Relaxed structures: R-3m YOF(0001) on P-3m1 HfS2(0001)

1 cell of YOF(0001) on 1 of HfS2(0001), with [11-20] along [11-20]; the film is strained by −4.1% and −4.1% in the plane and +4.4% along its normal. The learned potential PET-MAD placed the film on the substrate, for up to three pairs of terminations. DFT then relaxed up to 6 Å on each side of the interface, with the rest of the substrate held and the rest of the film rigid, and the same atoms of each slab alone.

The strained slab of R-3m YOF(0001) alone (6 F, 6 O and 6 Y atoms), relaxed in r2SCAN+rVV10:
18
Lattice="3.6298 0 0 -1.8149 3.1435 0 0 0 32" pbc="T T F"
F 3.622 0.011 6.822
Y -0.008 2.107 7.968
O 1.807 1.059 8.597
O -0.008 2.107 10.288
Y 1.807 1.059 10.915
F 3.622 0.011 12.028
F 1.806 1.06 13.419
Y 3.62 0.012 14.533
O -0.01 2.108 15.151
O 3.621 0.012 16.876
Y -0.009 2.107 17.494
F 1.806 1.06 18.607
F -0.009 2.108 19.975
Y 1.802 1.061 21.099
O 3.619 0.013 21.72
O 1.806 1.06 23.42
Y 3.619 0.011 24.051
F -0.008 2.113 25.199
